Relaxed structures: amorphous Zn41Ga30In29 oxide

A learned potential made each cell by melting and quenching, and DFT then relaxed it at 0 K.

A cell of the glass, with its volume free (Ga13In13O57Zn18), relaxed in r2SCAN+rVV10:
101
Lattice="10.8005 0 0 0 10.8005 0 0 0 10.8005" pbc="T T T"
O 4.311 8.706 0.018
O 6.359 3.12 0.102
Ga 0.3 6.194 0.076
Zn 1.944 3.331 0.24
Zn 6.238 8.902 0.433
Zn 0.14 0.802 0.515
Zn 4.831 1.607 0.532
O 4.616 5.597 0.505
Ga 9.348 8.557 0.481
O 8.901 4.076 0.747
Zn 2.729 9.742 0.814
O 0.852 4.726 1.013
O 3.565 3.099 1.139
In 7.916 0.556 1.34
O 10.201 7.184 1.356
O 9.721 10.042 1.547
O 3.532 0.446 1.871
O 0.742 2.111 1.87
Ga 10.317 3.581 1.857
In 7.312 3.561 1.996
Ga 4.3 4.51 2.085
O 1.842 8.673 2.063
O 7.108 9.594 2.262
O 6.131 1.597 2.481
O 8.775 2.141 2.597
Zn 0.246 9.468 2.802
In 5.202 10.374 2.751
O 6.027 4.835 2.867
O 3.566 5.932 3.084
Zn 10.386 6.392 3.118
In 2.391 1.891 3.155
O 9.879 4.523 3.409
O 4.842 8.392 3.433
Zn 5.429 6.52 3.636
O 3.886 3.289 3.751
In 2.682 8.087 3.807
Zn 8.372 9.168 3.771
O 9.139 7.43 4.231
O 1.279 6.488 4.298
O 9.491 10.777 4.273
Ga 8.727 1.622 4.371
Ga 2.58 5.118 4.404
In 5.367 2.188 4.616
O 1.492 3.628 4.602
O 0.905 9.154 4.561
O 4.839 0.129 4.72
O 1.914 0.92 5.001
Ga 10.557 4.085 5.132
O 7.206 1.912 5.375
O 5.946 6.783 5.522
O 7.479 9.232 5.472
Zn 0.108 7.602 5.613
In 5.509 8.891 5.574
O 9.658 2.558 5.681
In 8.034 6.317 5.688
O 3.435 8.561 5.787
In 0.169 10.785 5.759
O 3.479 5.23 6.073
O 9.935 5.555 6.074
In 3.338 10.796 6.219
O 7.047 4.51 6.314
Zn 2.56 3.416 6.434
O 3.984 2.121 6.552
O 10.26 9.107 6.848
Ga 7.831 2.916 6.901
Zn 2.925 6.961 6.896
Ga 8.426 9.157 7.053
O 0.951 3.915 7.303
In 5.43 5.539 7.259
O 1.115 7.129 7.324
O 5.277 10.166 7.402
O 7.964 7.429 7.57
O 0.254 0.827 7.734
Zn 0.041 5.58 7.818
O 8.132 10.729 7.875
O 2.468 9.952 8.003
O 6.567 2.243 8.176
Ga 4.742 2.404 8.237
Ga 0.029 2.611 8.181
O 9.086 3.189 8.281
O 4.266 7.082 8.364
O 4.443 4.18 8.65
In 0.848 8.681 8.724
Zn 6.548 0.361 8.78
In 4.25 9.147 8.803
Zn 9.619 0.135 9.019
O 6.784 5.486 9.069
Zn 2.119 0.804 9.167
Ga 8.147 6.7 9.275
O 9.891 6.041 9.438
O 4.02 1.251 9.477
O 9.814 9.039 9.575
O 1.006 2.345 9.76
Zn 8.264 3.033 10
Ga 5.567 4.597 10.107
O 1.667 7.168 10.089
Zn 3.497 6.811 10.393
O 1.339 10.341 10.429
O 9.135 1.261 10.558
O 6.32 0.059 10.719
O 7.709 7.806 10.734

A cell of the glass, with its volume free (Ga13In13O57Zn18), relaxed in r2SCAN+rVV10:
101
Lattice="10.8415 0 0 0 10.8415 0 0 0 10.8415" pbc="T T T"
Zn 4.093 9.368 0.027
O 8.637 10.433 0.095
In 6.747 0.594 0.172
O 0.946 0.867 0.31
O 4.933 7.675 0.259
O 10.673 8.573 0.38
Zn 1.276 9.726 0.651
O 1.394 4.052 0.865
O 9.621 5.679 0.92
In 9.82 1.085 1.063
Ga 10.411 4.018 1.059
In 2.896 1.494 1.235
O 5.078 1.585 1.353
Zn 3.602 6.675 1.355
Zn 5.462 3.545 1.502
Ga 7.774 5.975 1.588
O 7.714 7.93 1.601
O 2.937 10.24 1.568
Zn 9.178 9.116 1.737
O 7.786 1.392 1.793
O 7.451 3.993 1.754
O 4.138 4.83 1.965
O 10.145 2.767 2.4
Ga 2.457 4.315 2.432
O 10.207 10.47 2.616
O 3.91 7.643 2.92
O 5.468 9.937 2.925
O 2.594 2.542 3.016
In 6.298 0.91 3.126
Ga 8.485 3.218 3.184
O 6.806 6.051 3.216
In 6.097 8.012 3.244
O 1.596 5.614 3.4
In 3.384 9.628 3.5
O 9.29 4.863 3.812
Zn 9.708 0.602 4.186
O 5.547 2.421 4.278
O 7.877 8.527 4.258
O 8.096 1.786 4.393
Ga 0.126 5.231 4.4
Ga 3.717 2.486 4.522
Zn 5.614 5.124 4.515
Zn 2.99 6.773 4.482
O 2.012 8.576 4.636
O 3.74 0.408 4.784
O 3.843 4.437 4.785
In 8.284 6.564 4.939
Zn 0.189 8.623 4.876
O 5.165 7.109 5.137
O 10.517 6.787 5.382
O 0.134 1.411 5.492
O 7.22 4.923 5.618
O 9.825 9.889 5.591
Zn 6.593 1.705 5.835
O 0.746 4.449 6
Zn 7.915 9.378 6.003
O 2.871 2.351 6.21
Ga 1.048 2.692 6.376
Ga 3.25 0.358 6.528
Zn 3.521 4.518 6.633
O 2.886 6.514 6.615
Ga 10.728 0.106 6.796
Ga 4.583 7.445 6.805
O 8.072 7.6 6.781
O 6.937 0.02 6.878
O 5.924 3.04 7.104
Ga 7.571 3.922 7.057
In 0.855 6.205 7.198
O 8.93 2.707 7.319
O 4.032 9.155 7.263
O 1.649 10.578 7.29
Zn 8.179 1.092 8.144
Zn 5.488 10.229 8.122
O 4.066 0.818 8.157
O 0.901 2.411 8.19
O 5.681 6.814 8.2
Zn 2.24 8.822 8.194
Ga 7.596 6.775 8.302
O 9.82 0.068 8.369
O 0.592 7.821 8.429
O 3.546 4.41 8.498
O 8.131 4.992 8.486
Zn 10.154 3.391 8.694
In 4.813 2.643 8.849
O 0.502 5.05 9.095
In 1.905 0.917 9.21
O 6.965 1.92 9.445
Zn 9.555 9.437 9.536
O 8.58 7.753 9.552
O 2.502 9.797 9.849
Ga 2.193 4.358 9.926
In 4.864 5.873 9.886
O 5.863 9.864 9.998
O 2.997 2.498 10.202
In 10.525 6.797 10.165
In 7.594 3.899 10.309
O 5.474 3.9 10.361
O 9.537 3.017 10.541
O 2.829 6.043 10.514
O 6.954 5.955 10.726
Zn 6.852 8.147 10.708

A cell of the glass, with its volume free (Ga14In12O57Zn18), relaxed in r2SCAN+rVV10:
101
Lattice="10.8337 0 0 0 10.8337 0 0 0 10.8337" pbc="T T T"
O 3.226 1.118 0.122
O 3.538 3.723 0.168
In 6.633 7.584 0.264
O 1.045 9.915 0.336
O 6.527 4.424 0.353
O 1.799 6.1 0.429
Ga 2.895 10.196 0.541
O 4.78 6.681 0.81
Zn 10.67 0.519 0.857
O 6.712 9.527 1.095
O 7.592 1.434 1.439
Ga 3.37 2.389 1.514
O 9.047 4.391 1.493
In 0.201 3.575 1.829
O 9.878 7.718 1.952
O 3.833 9.827 2.014
In 6.755 3.267 2.061
O 9.441 10.257 2.087
O 7.26 6.824 2.184
O 4.993 2.065 2.347
Ga 1.929 6.239 2.275
O 10.425 1.728 2.391
Zn 9.05 6.031 2.547
O 2.051 2.69 2.725
In 5.562 10.818 2.66
In 7.921 8.82 2.795
O 1.522 7.902 2.909
Ga 8.729 1.175 3.047
O 0.504 5.25 3.037
O 3.437 5.405 3.036
In 5.183 6.76 2.962
Ga 10.742 9.076 3.034
O 5.949 8.633 3.534
O 7.861 2.828 3.705
O 1.094 10.324 3.703
O 7.336 0.03 3.793
O 5.859 4.889 3.847
In 2.844 9.286 3.769
Zn 0.947 1.384 3.912
Ga 4.125 4.322 4.423
O 9.332 8.901 4.421
O 9.089 5.996 4.536
O 4.34 10.631 4.595
O 3.844 7.71 4.727
Ga 0.009 5.389 4.824
O 9.635 1.147 4.896
Zn 7.393 5.165 5.026
Zn 6.74 2.545 5.22
O 4.761 2.75 5.325
Zn 5.306 8.893 5.323
O 2.017 1.448 5.632
Ga 3.844 1.152 5.727
O 0.273 3.814 5.728
In 8.125 10.471 5.69
Zn 9.588 7.667 5.807
O 0.737 6.734 5.918
Ga 9.609 2.642 5.976
O 3.383 4.955 6.049
Zn 2.737 6.908 6.082
O 8.19 3.762 6.196
O 7.151 1.273 6.595
O 6.479 9.177 6.731
O 6.327 5.518 6.79
Zn 1.818 4.148 6.964
O 9.205 9.618 7.182
Ga 1.245 1.412 7.299
Zn 4.801 4.312 7.357
O 4.307 0.546 7.454
O 9.067 6.781 7.453
O 10.25 1.867 7.568
O 3.668 7.816 7.614
Zn 8.066 5.056 7.662
Zn 5.403 6.835 7.766
Zn 0.082 6.503 7.923
Ga 6.002 1.388 7.979
O 0.859 10.616 8.002
O 2.2 2.679 8.209
Zn 8.033 8.339 8.234
In 4.975 9.537 8.374
O 1.556 5.396 8.455
Ga 9.886 10.673 8.524
O 5.269 2.938 8.582
O 4.392 5.586 9.068
O 6.281 7.983 9.097
O 8.76 4.131 9.166
O 0.76 7.822 9.227
Zn 1.661 9.536 9.201
O 6.296 0.161 9.304
Zn 3.645 2.224 9.416
Zn 10.054 2.762 9.358
In 2.796 6.971 9.505
O 9.023 9.348 9.764
O 3.435 9.133 9.902
O 9.587 0.972 10.016
Zn 1.777 4.372 10.106
O 8.498 6.726 10.42
O 0.546 3.094 10.708
Ga 8.311 4.922 10.726
In 7.784 0.052 10.764
Ga 4.833 5.016 10.766
In 10.25 7.987 10.801

A cell of the glass, with its volume free (Ga13In13O57Zn18), relaxed in r2SCAN+rVV10:
101
Lattice="10.731 0 0 0 10.731 0 0 0 10.731" pbc="T T T"
O 8.763 3.879 0.016
O 5.834 3.244 0.242
In 7.199 9.948 0.232
O 2.759 2.899 0.682
O 9.219 10.208 0.786
O 5.816 0.669 0.948
O 9.216 7.332 0.974
Zn 9.793 1.306 1.247
Zn 2.22 6.666 1.268
In 4.298 9.62 1.288
In 4.2 4.341 1.376
Ga 6.611 2.19 1.686
In 7.221 6.846 1.654
O 6.26 8.837 1.822
Zn 9.256 4.041 1.874
Ga 1.704 2.56 2.13
O 8.344 2.205 2.185
O 3.122 8.12 2.158
Zn 9.734 8.762 2.181
O 3.215 0.305 2.271
O 0.413 3.93 2.281
O 5.434 5.824 2.504
O 0.488 1.206 2.66
O 5.347 3.007 2.804
O 8.036 5.219 2.839
O 2.708 5.388 2.77
O 8.309 7.98 3.345
Zn 1.775 10.367 3.316
O 0.369 9.129 3.495
In 4.017 6.883 3.659
In 4.274 1.304 3.755
O 2.606 2.661 3.76
Ga 1.176 4.712 3.845
O 6.261 0.536 3.881
In 6.334 4.5 3.97
In 6.894 9.299 3.985
O 0.171 6.28 4.127
Zn 8.985 6.311 4.159
Ga 10.5 1.774 4.316
O 8.987 0.687 4.486
Ga 0.905 7.847 4.681
O 5.36 8.13 4.815
Ga 7.438 1.578 4.896
O 10.707 3.476 4.932
O 7.644 3.367 5.069
O 2.679 7.65 5.145
O 3.151 10.618 5.096
O 4.906 2.374 5.496
Zn 3.353 3.43 5.493
O 2.157 4.844 5.502
O 0.538 0.601 5.564
O 5.264 5.384 5.554
O 8.411 6.158 6.013
Zn 4.013 9.03 5.972
O 7.795 9.147 5.956
In 9.655 10.084 6.037
Zn 6.496 6.921 6.097
Ga 2.127 0.705 6.424
O 0.124 8.348 6.36
Zn 2.728 6.367 6.638
O 7.186 1.136 6.712
Zn 8.146 4.299 6.706
In 0.751 3.811 6.891
Ga 5.376 1.488 7.013
O 2.358 2.41 7.048
Zn 9.98 6.676 7.089
O 4.946 10.416 7.343
Zn 5.183 4.454 7.424
O 9.515 3.297 7.714
O 1.036 5.957 7.671
O 6.102 7.689 7.826
O 3.245 8.267 7.834
In 7.01 9.746 7.801
Zn 1.323 8.65 7.936
O 9.423 0.025 8.039
O 6.927 4.851 8.125
O 3.675 5.508 8.115
O 1.991 10.603 8.091
Zn 8.457 1.73 8.198
O 5.031 2.673 8.338
Ga 3.714 9.951 8.733
O 9.381 6.209 8.902
Zn 7.575 6.893 8.915
O 1.186 3.746 9.111
O 6.992 0.791 9.334
Ga 2.122 5.362 9.326
In 4.724 6.997 9.328
Zn 10.013 4.253 9.44
O 8.004 8.842 9.418
In 2.016 1.87 9.579
O 0.311 8.727 9.577
Ga 10.062 10.275 9.727
O 3.76 0.758 9.854
Ga 5.397 1.695 9.937
Zn 7.088 4.425 10.003
O 4.658 8.986 10.074
Ga 10.236 7.183 10.228
O 0.197 1.123 10.325
O 6.467 6.311 10.481
O 0.998 6.186 10.618
O 3.533 5.774 10.665

A cell of the glass, with its volume free (Ga13In13O57Zn18), relaxed in r2SCAN+rVV10:
101
Lattice="10.8224 0 0 0 10.8224 0 0 0 10.8224" pbc="T T T"
In 6.336 5.416 0.063
Zn 9.358 6.857 0.258
O 10.288 2.569 0.397
O 2.778 5.093 0.363
O 10.725 5.424 0.365
O 5.388 7.266 0.488
O 7.723 9.399 0.613
O 1.94 7.733 0.899
In 3.141 10.429 0.922
O 7.944 4.526 0.97
O 4.91 3.935 1.094
O 1.127 0.108 1.247
Ga 9.425 9.318 1.25
O 6.659 1.298 1.38
Zn 0.216 3.835 1.638
Zn 3.794 7.374 1.58
Zn 6.124 9.1 1.626
O 9.703 7.668 2.109
Zn 5.261 2.254 2.202
Ga 3.453 4.594 2.151
O 4.234 9.156 2.29
O 3.642 0.921 2.493
O 9.579 10.616 2.487
O 1.835 3.78 2.685
In 0.996 7.523 2.71
Zn 7.761 0.459 2.779
Zn 8.383 4.736 2.811
O 3.206 6.249 3.019
Ga 0.51 10.692 3.009
O 9.991 3.92 3.245
O 7.131 9.307 3.377
O 1.687 9.349 3.502
O 4.414 3.366 3.554
O 7.56 6.163 3.719
In 2.496 2.124 3.806
Zn 8.571 7.894 3.778
Ga 3.707 10.131 3.857
O 7.963 1.949 4.039
O 0.565 1.311 4.112
O 0.317 6.447 4.247
Zn 0.754 4.611 4.348
Zn 9.779 2.327 4.449
O 5.323 0.2 4.66
Zn 3.583 6.856 4.824
O 9.807 8.878 4.99
Ga 6.213 9.354 5.022
O 2.791 0.417 5.106
O 4.307 8.685 5.074
Zn 6.676 1.505 5.286
Ga 4.402 3.882 5.331
Ga 6.686 6.118 5.314
O 2.584 3.543 5.467
O 4.94 5.602 5.458
O 10.724 3.557 5.814
O 7.016 7.851 5.896
In 0.36 7.588 6.015
Zn 1.158 0.3 6.215
O 2.215 6.585 6.18
O 7.365 10.562 6.169
Zn 4.168 1.056 6.318
Ga 9.146 9.988 6.283
O 5.43 2.673 6.363
O 10.046 0.783 6.529
O 7.388 5.176 6.758
Zn 3.391 8.982 6.843
O 1.41 9.272 6.97
In 9.343 4.435 7.05
O 9.863 6.412 7.101
In 1.496 3.264 7.274
O 2.405 1.401 7.524
O 4.504 10.475 7.69
In 8.048 7.218 7.785
Zn 6.429 10.367 7.848
Zn 6.309 3.774 7.855
Ga 2.739 6.28 7.913
O 9.385 9.052 7.884
O 4.064 7.537 8.02
O 2.767 4.495 8.33
In 9.386 1.497 8.409
O 8.104 3.195 8.466
O 10.622 3.402 8.534
O 6.757 8.602 8.707
Ga 3.389 0.711 8.986
O 1.393 7.046 8.997
In 0.736 9.167 9.026
O 7.589 0.491 9.192
O 5.405 4.744 9.198
O 10.801 0.355 9.382
O 4.95 1.798 9.453
In 4.88 8.463 9.604
Zn 8.373 9.466 9.591
O 8.225 6.104 9.668
O 2.703 9.881 9.71
In 3.806 3.612 10.015
In 9.255 4.11 10.161
O 2.505 1.846 10.353
Ga 6.241 0.859 10.474
O 10.115 8.634 10.471
Ga 1.48 6.258 10.648
Ga 0.739 1.356 10.735
O 5.128 10.18 10.783

A cell of the glass, with its volume free (Ga13In13O57Zn18), relaxed in r2SCAN+rVV10:
101
Lattice="10.849 0 0 0 10.849 0 0 0 10.849" pbc="T T T"
O 1.14 1.562 0.068
O 10.717 7.897 0.106
O 8.461 10.258 0.102
O 3.799 0.353 0.206
O 9.075 2.277 0.189
In 2.885 4.935 0.185
Zn 9.848 4.152 0.457
Ga 1.677 8.068 0.472
Zn 6.251 4.305 0.864
Ga 7.282 8.953 0.881
In 7.443 1.172 1.12
O 8.086 5.062 1.111
O 4.656 8.182 1.217
O 2.232 6.563 1.503
Ga 1.239 2.433 1.604
O 4.638 5.167 1.584
O 2.082 9.521 1.567
O 6.368 10.319 1.741
Zn 9.852 8.02 1.838
In 4.254 10.201 1.899
O 6.201 2.749 2.05
O 2.474 3.727 2.05
O 10.72 3.605 2.22
Ga 4.052 6.801 2.251
O 7.865 7.908 2.287
In 4.263 3.072 2.838
O 10.09 9.699 2.753
Ga 1.006 10.24 2.844
In 1.028 5.299 2.9
O 10.219 6.464 2.911
O 0.923 1.212 2.96
In 8.273 5.772 3.02
O 8.342 1.125 3.114
O 4.099 1.014 3.269
In 10.056 2.21 3.707
Zn 7.055 2.581 3.839
Zn 6.531 8.253 3.826
O 4.865 9.331 3.924
Ga 8.764 10.318 3.927
O 8.49 3.865 3.975
O 3.592 7.072 3.995
O 6.684 6.34 4.245
O 1.735 9.494 4.389
O 4.507 4.103 4.593
Ga 4.998 0.206 4.701
O 1.384 5.224 4.936
Ga 3.343 8.722 5.041
O 7.551 9.45 4.955
O 9.952 0.178 5.179
O 6.108 1.6 5.231
O 10.525 2.756 5.607
In 3.347 5.658 5.559
O 10.239 8.12 5.612
Ga 0.327 9.643 5.597
Zn 9.225 4.172 5.759
O 2.609 2.211 5.955
Zn 4.429 2.769 5.957
Ga 6.573 5.718 5.975
O 3.884 10.359 6.036
Zn 0.458 6.662 6.175
Zn 1.316 3.639 6.41
Zn 8.48 8.473 6.414
O 2.725 7.625 6.475
O 7.471 4.182 6.637
Ga 2.615 0.601 6.835
O 4.978 5.661 6.834
Zn 6.966 2.3 6.938
O 10.221 5.273 6.939
O 7.501 6.949 7.005
O 0.965 10.634 6.99
In 10.307 1.273 7.129
O 2.349 5.099 7.577
O 5.201 2.572 7.726
O 8.373 1.394 7.912
Zn 8.571 5.718 7.886
O 0.476 2.813 8.138
O 9.013 9.188 8.179
Ga 2.43 6.991 8.277
O 0.578 7.268 8.314
In 4.702 4.519 8.545
O 2.871 0.909 8.609
Zn 0.228 4.809 8.7
O 5.573 9.991 8.972
In 7.594 10.484 9.005
Ga 10.519 8.67 9.172
In 4.752 1.213 9.433
Zn 1.895 2.546 9.372
Zn 7.911 3.054 9.512
O 9.066 4.787 9.462
O 3.843 6.319 9.488
O 0.297 10.329 9.623
O 6.417 4.513 9.78
O 2.638 8.531 9.762
O 3.629 3.32 9.946
In 4.814 8.264 9.912
O 6.705 1.523 10.011
Zn 2.151 10.645 10.143
Zn 7.633 6.052 10.307
O 6.884 7.796 10.321
O 0.879 4.574 10.522
Zn 10.172 0.769 10.578
